Relaxed structures: R-3m NaHoS2(10-11) on Pnma Ca2Si(001)

4 cells of NaHoS2(10-11) on 3 of Ca2Si(001), with [2-31-1] along [1-10]; the film is strained by +4.1% and +0.5% in the plane and −1.1% along its normal. The learned potential PET-MAD placed the film on the substrate, for up to three pairs of terminations. DFT then relaxed up to 6 Å on each side of the interface, with the rest of the substrate held and the rest of the film rigid, and the same atoms of each slab alone.

The interface (60 Ca, 24 Ho, 24 Na, 48 S and 30 Si atoms), relaxed in r2SCAN+rVV10:
186
Lattice="4.809 7.5898 0 -9.618 7.5898 0 0 0 56" pbc="T T F"
Ca -1.203 3.541 7.153
Ca -6.012 11.131 7.153
Ca -1.203 11.131 7.153
Si 1.2 1.941 7.783
Ca -3.615 6.577 7.798
Ca 1.194 6.577 7.798
Si -3.609 9.531 7.783
Si 1.2 9.531 7.783
Ca -3.615 14.166 7.798
Ca -1.204 1.074 9.272
Ca -6.013 8.664 9.272
Ca -1.204 8.664 9.272
Si -6.019 5.679 9.427
Si -1.21 5.679 9.427
Si 3.599 5.679 9.427
Ca -3.608 3.678 10.176
Ca 1.201 3.678 10.176
Ca -3.608 11.268 10.176
Ca -8.412 7.482 11.445
Ca -3.603 7.482 11.445
Ca 1.206 7.482 11.445
Si -1.202 1.921 12.117
Si -6.011 9.511 12.117
Si -1.202 9.511 12.117
Ca -6.011 4.967 12.378
Ca -1.202 4.967 12.378
Ca -6.011 12.557 12.378
Ca 1.202 2.623 13.73
Ca -3.607 10.213 13.73
Ca 1.202 10.213 13.73
Si -3.607 5.669 13.99
Si 1.202 5.669 13.99
Si -3.607 13.259 13.99
Ca -6.011 7.735 14.661
Ca -1.202 7.735 14.661
Ca 3.607 7.735 14.661
Ca -1.202 3.94 15.946
Ca -6.011 11.53 15.946
Ca -1.202 11.53 15.946
Si -8.416 9.464 16.616
Si -3.607 9.464 16.616
Si 1.202 9.464 16.616
Ca -3.607 6.418 16.877
Ca 1.202 6.418 16.877
Ca -3.607 14.008 16.877
Ca -1.202 1.172 18.229
Ca -6.011 8.762 18.229
Ca -1.202 8.762 18.229
Si -6.011 5.716 18.489
Si -1.202 5.716 18.489
Si 3.607 5.716 18.489
Ca -3.607 3.65 19.16
Ca 1.202 3.649 19.16
Ca -3.607 11.239 19.16
Ca -8.416 7.444 20.445
Ca -3.607 7.444 20.445
Ca 1.202 7.444 20.445
Si -1.202 1.921 21.116
Si -6.011 9.511 21.116
Si -1.202 9.511 21.116
Ca -6.011 4.967 21.376
Ca -1.202 4.967 21.376
Ca -6.011 12.557 21.376
Ca 1.202 2.623 22.728
Ca -3.607 10.213 22.728
Ca 1.202 10.213 22.728
Si -3.607 5.669 22.989
Si 1.202 5.669 22.989
Si -3.607 13.259 22.989
Ca 3.638 7.712 23.628
Ca -6.07 7.752 23.621
Ca -1.163 7.682 23.698
Ca -1.146 3.934 24.874
Ca -1.189 11.56 24.933
Ca -6.073 11.431 25.063
Si 1.247 9.494 25.626
Si -3.616 9.612 25.577
Ca 1.268 6.47 25.841
Ca -3.646 6.629 25.782
Si -8.419 9.379 25.768
Ca -3.621 13.929 25.934
Si -1.186 5.862 27.012
Ca -1.253 8.811 27.143
Ca 3.547 8.491 27.335
Ca -5.794 8.683 27.4
Si -6.12 13.051 27.61
Ca -3.385 4.05 27.74
Si -5.961 5.632 27.655
Ca 0.877 3.892 28.234
Ca -3.516 11.358 28.243
Na -8.316 7.082 29.383
S -3.781 8.693 29.634
Na -1.303 6.95 29.717
S -1.04 1.192 30.033
S -2.508 4.701 30.226
Ho -4.805 6.104 30.527
S -4.427 12.378 30.546
Ho 2.956 6.208 30.595
Ho 1.591 9.964 31.102
Ho -5.563 10.1 31.064
S 1.741 3.863 31.458
S 0.569 7.532 31.61
S -6.752 7.696 31.649
S -0.74 11.296 31.681
Na 0.36 1.403 32.477
Na -0.872 5.122 32.504
Na -2.142 8.988 32.496
Na -3.195 12.785 32.736
S -3.55 6.534 33.181
S 3.725 6.538 33.314
S -2.233 2.717 33.45
S -4.656 10.303 33.476
Ho -4.496 4.168 34.14
Ho -5.675 7.89 34.16
Ho 1.532 7.878 34.181
Ho -6.902 11.76 34.151
S -6.711 5.51 35.005
S 0.502 5.51 35.005
S -7.913 9.305 35.005
S -0.7 9.305 35.005
Na -0.855 3.102 35.829
Na -2.058 6.897 35.829
Na -3.26 10.692 35.829
Na -4.462 14.487 35.829
S -3.417 4.487 36.653
S -4.619 8.282 36.653
S 2.595 8.282 36.653
S -5.821 12.077 36.653
Ho -5.655 5.865 37.488
Ho 1.559 5.865 37.488
Ho -6.857 9.66 37.488
Ho 0.356 9.66 37.488
S 0.525 3.446 38.324
S -7.891 7.241 38.324
S -0.677 7.241 38.324
S -1.879 11.036 38.324
Na -0.833 1.039 39.148
Na -2.035 4.834 39.148
Na -3.237 8.629 39.148
Na -4.439 12.424 39.148
S -4.596 6.218 39.971
S 2.617 6.218 39.971
S -5.798 10.013 39.971
S 1.415 10.013 39.971
Ho 1.581 3.801 40.807
Ho -6.834 7.596 40.807
Ho 0.379 7.596 40.807
Ho -0.823 11.391 40.807
S 0.548 1.383 41.642
S -0.655 5.178 41.642
S -1.857 8.972 41.642
S -3.059 12.767 41.642
Na -2.012 2.77 42.467
Na -3.215 6.565 42.467
Na 3.999 6.565 42.467
Na -4.417 10.36 42.467
S -4.573 4.155 43.29
S -5.776 7.95 43.29
S 1.438 7.95 43.29
S -6.978 11.745 43.29
Ho -6.783 5.543 44.147
Ho 0.43 5.543 44.147
Ho -8.003 9.341 44.148
Ho -0.789 9.341 44.148
S -0.672 3.133 44.925
S -1.844 6.91 44.925
S -3.077 10.722 44.925
S -4.249 14.5 44.925
Na -3.221 4.445 45.905
Na -4.481 8.322 45.917
Na 2.733 8.322 45.917
Na -5.625 12.035 45.905
S -5.788 5.821 46.727
S 1.426 5.821 46.727
S -7.061 9.663 46.671
S 0.153 9.663 46.671
Ho 0.182 3.368 47.408
Ho -8.127 7.238 47.368
Ho -0.913 7.238 47.368
Ho -2.223 10.958 47.408
S -0.542 1.034 48.347
S -2.946 8.623 48.347
S -1.711 4.922 48.38
S -4.115 12.512 48.38
Na -4.012 6.222 48.841
Na 3.201 6.222 48.841

The strained slab of R-3m NaHoS2(10-11) alone (24 Ho, 24 Na and 48 S atoms), relaxed in r2SCAN+rVV10:
96
Lattice="4.809 7.5898 0 -9.618 7.5898 0 0 0 33.6" pbc="T T F"
Na -8.474 7.252 7.108
Na -1.26 7.252 7.108
S -1.163 0.969 7.622
S -2.346 4.849 7.638
S -3.567 8.559 7.622
S -4.75 12.439 7.638
Ho -3.058 2.518 8.59
Ho -4.345 6.247 8.628
Ho 2.869 6.247 8.628
Ho -5.463 10.108 8.59
S -6.685 7.66 9.248
S 0.529 7.66 9.248
S 1.801 3.824 9.307
S -0.604 11.413 9.307
Na -0.776 5.151 10.03
Na -3.18 12.74 10.031
Na 0.357 1.452 10.055
Na -2.048 9.044 10.053
S -2.207 2.757 11.044
S -4.612 10.347 11.044
S -3.441 6.569 11.051
S 3.773 6.569 11.051
Ho -4.485 4.141 11.82
Ho -5.703 7.939 11.823
Ho 1.51 7.939 11.823
Ho -6.889 11.731 11.82
S -6.703 5.533 12.659
S 0.511 5.533 12.659
S -7.905 9.328 12.659
S -0.692 9.328 12.659
Na -0.847 3.125 13.483
Na -2.049 6.92 13.483
Na -3.252 10.715 13.483
Na -4.454 14.51 13.483
S -3.408 4.51 14.307
S -4.61 8.305 14.307
S 2.603 8.305 14.307
S -5.813 12.1 14.307
Ho -5.646 5.888 15.143
Ho 1.567 5.888 15.143
Ho -6.849 9.683 15.143
Ho 0.365 9.683 15.143
S 0.533 3.469 15.978
S -7.882 7.264 15.978
S -0.669 7.264 15.978
S -1.871 11.059 15.978
Na -0.824 1.062 16.802
Na -2.027 4.857 16.802
Na -3.229 8.652 16.802
Na -4.431 12.447 16.802
S -4.588 6.241 17.626
S 2.626 6.241 17.626
S -5.79 10.036 17.626
S 1.423 10.036 17.626
Ho 1.59 3.824 18.462
Ho -6.826 7.619 18.462
Ho 0.387 7.619 18.462
Ho -0.815 11.414 18.462
S 0.556 1.406 19.297
S -0.646 5.201 19.297
S -1.849 8.995 19.297
S -3.051 12.79 19.297
Na -2.004 2.793 20.121
Na -3.206 6.588 20.121
Na 4.007 6.588 20.121
Na -4.408 10.383 20.121
S -4.565 4.178 20.945
S 2.648 4.178 20.945
S -5.767 7.973 20.945
S 1.446 7.973 20.945
Ho -6.775 5.566 21.802
Ho 0.439 5.566 21.802
Ho -7.995 9.364 21.803
Ho -0.781 9.364 21.803
S -0.664 3.156 22.579
S -1.836 6.933 22.58
S -3.068 10.745 22.579
S -4.241 14.523 22.58
Na -3.212 4.468 23.559
Na -4.472 8.345 23.572
Na 2.741 8.345 23.572
Na -5.617 12.058 23.559
S -7.052 9.686 24.326
S 0.161 9.686 24.326
S -5.78 5.844 24.381
S 1.434 5.844 24.381
Ho -8.119 7.261 25.023
Ho -0.905 7.261 25.023
Ho 0.19 3.391 25.063
Ho -2.214 10.981 25.063
S -0.533 1.057 26.002
S -1.702 4.945 26.034
S -2.938 8.646 26.002
S -4.107 12.535 26.034
Na -4.004 6.245 26.496
Na 3.21 6.245 26.496
